Relaxed structures from a DFT study of these cases:
- V (Im-3m)
- pseudomorphic V on Au(111)

They can include metastable forms and reference structures, such as a clean host or a free molecule. Learned potentials proposed many of the starting structures, and made any amorphous part.

Whole layers (Au8V, net moment 3 μB), relaxed in r2SCAN+rVV10 with the first 2 atoms held:
9
Lattice="2.8996 0 0 1.4498 2.5112 0 0 0 38.6" pbc="T T F"
Au 1.45 0.837 2
Au 2.9 1.674 4.367
Au 1.45 2.51 6.73
Au 1.45 0.835 9.103
Au 2.9 1.671 11.474
Au 1.45 2.506 13.847
Au 1.45 0.831 16.228
Au 2.9 1.667 18.643
V 1.45 2.504 20.813

Whole layers (Au8V, net moment 3 μB), relaxed in r2SCAN+rVV10 with the first 2 atoms held:
9
Lattice="2.8996 0 0 1.4498 2.5112 0 0 0 38.6" pbc="T T F"
Au 1.45 0.837 2
Au 2.9 1.674 4.367
Au 2.898 0.002 6.729
Au 1.446 0.84 9.101
Au 2.893 1.679 11.471
Au 2.891 0.007 13.843
Au 1.438 0.846 16.226
Au 2.885 1.685 18.651
V 1.436 0.848 20.826

Whole layers (Au8V, net moment 1.7 μB), relaxed in PBEsol with the first 2 atoms held:
9
Lattice="2.8872 0 0 1.4436 2.5004 0 0 0 38.4352" pbc="T T F"
Au 1.444 0.834 1.992
Au 2.887 1.667 4.349
Au 1.444 2.498 6.698
Au 1.443 0.828 9.059
Au 2.887 1.658 11.419
Au 1.443 2.49 13.781
Au 1.443 0.821 16.152
Au 2.887 1.655 18.552
V 1.443 2.489 20.669

Whole layers (Au8V, net moment 2 μB), relaxed in rev-vdW-DF2 with the first 2 atoms held:
9
Lattice="2.9225 0 0 1.4612 2.5309 0 0 0 38.9042" pbc="T T F"
Au 1.461 0.844 2.016
Au 2.922 1.687 4.402
Au 2.922 0.001 6.781
Au 1.461 0.845 9.17
Au 2.922 1.69 11.559
Au 2.922 0.003 13.95
Au 1.461 0.848 16.35
Au 2.922 1.692 18.783
V 2.923 0.005 20.916

Whole layers (Au8V, net moment 2.3 μB), relaxed in RPBE with the first 2 atoms held:
9
Lattice="2.9686 0 0 1.4843 2.5709 0 0 0 39.5179" pbc="T T F"
Au 1.484 0.857 2.048
Au 2.969 1.714 4.471
Au 2.969 0.002 6.888
Au 1.484 0.862 9.315
Au 2.969 1.721 11.742
Au 2.969 0.009 14.172
Au 1.484 0.868 16.61
Au 2.969 1.726 19.091
V 2.969 0.012 21.255

Whole layers (Au8V2, net moment 0.8 μB), relaxed in r2SCAN+rVV10 with the first 2 atoms held:
10
Lattice="2.8996 0 0 1.4498 2.5112 0 0 0 38.6" pbc="T T F"
Au 1.45 0.837 2
Au 2.9 1.674 4.367
Au 4.348 2.511 6.73
Au 1.446 0.836 9.102
Au 2.894 1.673 11.474
Au 4.343 2.509 13.847
Au 1.442 0.835 16.228
Au 2.906 1.68 18.646
V 2.897 0.001 20.848
V 2.202 1.274 22.683

Whole layers (Au8V2, net moment 0.2 μB), relaxed in PBEsol with the first 2 atoms held:
10
Lattice="2.8872 0 0 1.4436 2.5004 0 0 0 38.4352" pbc="T T F"
Au 1.444 0.834 1.992
Au 2.887 1.667 4.349
Au 0.003 0.001 6.699
Au 1.45 0.835 9.059
Au 2.896 1.67 11.42
Au 0.01 0.004 13.781
Au 1.454 0.838 16.147
Au 2.907 1.678 18.548
V 0.024 0.014 20.736
V 2.175 1.257 22.486

Whole layers (Au8V2, net moment 0.3 μB), relaxed in rev-vdW-DF2 with the first 2 atoms held:
10
Lattice="2.9225 0 0 1.4612 2.5309 0 0 0 38.9042" pbc="T T F"
Au 1.461 0.844 2.016
Au 2.922 1.687 4.402
Au 2.923 0.002 6.782
Au 1.463 0.848 9.172
Au 2.925 1.694 11.562
Au 2.925 0.009 13.952
Au 1.464 0.854 16.349
Au 2.938 1.706 18.783
V 0.014 0.018 20.981
V 2.191 1.276 22.729

Whole layers (Au8V2, net moment 0.7 μB), relaxed in RPBE with the first 2 atoms held:
10
Lattice="2.9686 0 0 1.4843 2.5709 0 0 0 39.5179" pbc="T T F"
Au 1.484 0.857 2.048
Au 2.969 1.714 4.471
Au 1.486 2.57 6.888
Au 1.487 0.855 9.316
Au 2.973 1.71 11.744
Au 1.49 2.566 14.173
Au 1.492 0.852 16.612
Au 2.992 1.717 19.092
V 0.019 0.001 21.319
V 2.235 1.28 23.117

Whole layers (Au8V3, net moment 2.4 μB), relaxed in r2SCAN+rVV10 with the first 2 atoms held:
11
Lattice="2.8996 0 0 1.4498 2.5112 0 0 0 38.6" pbc="T T F"
Au 1.45 0.837 2
Au 2.9 1.674 4.367
Au 2.896 0.001 6.73
Au 1.442 0.838 9.103
Au 2.887 1.676 11.474
Au 2.883 0.002 13.849
Au 1.431 0.84 16.233
Au 2.883 1.679 18.646
V 2.888 0.008 20.797
V 2.14 1.251 22.753
V 4.256 2.473 24.657

Whole layers (Au8V3, net moment 0.8 μB), relaxed in PBEsol with the first 2 atoms held:
11
Lattice="2.8872 0 0 1.4436 2.5004 0 0 0 38.4352" pbc="T T F"
Au 1.444 0.834 1.992
Au 2.887 1.667 4.349
Au 2.886 0.002 6.698
Au 1.441 0.838 9.059
Au 2.885 1.673 11.419
Au 2.882 0.007 13.78
Au 1.438 0.841 16.151
Au 2.879 1.674 18.552
V 2.87 0.001 20.699
V 2.143 1.249 22.608
V 4.298 2.493 24.422

Whole layers (Au8V3, net moment 0.9 μB), relaxed in rev-vdW-DF2 with the first 2 atoms held:
11
Lattice="2.9225 0 0 1.4612 2.5309 0 0 0 38.9042" pbc="T T F"
Au 1.461 0.844 2.016
Au 2.922 1.687 4.402
Au 2.923 0.002 6.782
Au 1.463 0.847 9.172
Au 2.925 1.693 11.561
Au 2.924 0.006 13.952
Au 1.463 0.851 16.355
Au 2.924 1.695 18.789
V 2.913 0.001 20.942
V 2.177 1.264 22.852
V 4.356 2.522 24.672

Whole layers (Au8V3, net moment 1.4 μB), relaxed in RPBE with the first 2 atoms held:
11
Lattice="2.9686 0 0 1.4843 2.5709 0 0 0 39.5179" pbc="T T F"
Au 1.484 0.857 2.048
Au 2.969 1.714 4.471
Au 1.486 2.567 6.888
Au 1.489 0.849 9.317
Au 2.976 1.702 11.744
Au 1.492 2.554 14.175
Au 1.493 0.835 16.62
Au 2.98 1.691 19.1
V 1.487 2.542 21.278
V 2.221 1.251 23.225
V 4.425 2.523 25.092

Whole layers (Au8V, net moment 2.5 μB), relaxed in r2SCAN+rVV10 with the first 2 atoms held:
9
Lattice="2.8996 0 0 1.4498 2.5112 0 0 0 38.6" pbc="T T F"
Au 1.45 0.837 2
Au 2.9 1.674 4.367
Au 1.45 2.508 6.73
Au 1.45 0.831 9.103
Au 2.9 1.666 11.475
Au 1.45 2.5 13.868
Au 1.45 0.824 16.272
V 2.9 1.66 18.4
Au 1.45 2.497 20.548

Whole layers (Au8V, net moment 2.4 μB), relaxed in r2SCAN+rVV10 with the first 2 atoms held:
9
Lattice="2.8996 0 0 1.4498 2.5112 0 0 0 38.6" pbc="T T F"
Au 1.45 0.837 2
Au 2.9 1.674 4.367
Au 2.901 0.003 6.729
Au 1.453 0.843 9.102
Au 2.904 1.683 11.473
Au 2.905 0.011 13.866
Au 1.456 0.849 16.269
V 2.906 1.686 18.392
Au 1.456 0.849 20.538

Whole layers (Au8V), relaxed in PBEsol with the first 2 atoms held:
9
Lattice="2.8872 0 0 1.4436 2.5004 0 0 0 38.4352" pbc="T T F"
Au 1.444 0.834 1.992
Au 2.887 1.667 4.349
Au 1.444 2.496 6.698
Au 1.444 0.823 9.059
Au 2.887 1.651 11.418
Au 1.444 2.479 13.796
Au 1.444 0.807 16.187
V 2.888 1.639 18.314
Au 1.444 2.473 20.436

Whole layers (Au8V), relaxed in rev-vdW-DF2 with the first 2 atoms held:
9
Lattice="2.9225 0 0 1.4612 2.5309 0 0 0 38.9042" pbc="T T F"
Au 1.461 0.844 2.016
Au 2.922 1.687 4.402
Au 1.461 2.524 6.781
Au 1.461 0.83 9.171
Au 2.922 1.666 11.559
Au 1.461 2.504 13.97
Au 1.461 0.812 16.392
V 2.923 1.654 18.525
Au 1.461 2.498 20.656

Whole layers (Au8V, net moment 0.9 μB), relaxed in RPBE with the first 2 atoms held:
9
Lattice="2.9686 0 0 1.4843 2.5709 0 0 0 39.5179" pbc="T T F"
Au 1.484 0.857 2.048
Au 2.969 1.714 4.471
Au 1.484 2.567 6.887
Au 1.484 0.849 9.315
Au 2.969 1.702 11.742
Au 1.484 2.556 14.194
Au 1.484 0.841 16.661
V 2.969 1.698 18.815
Au 1.484 2.555 20.981
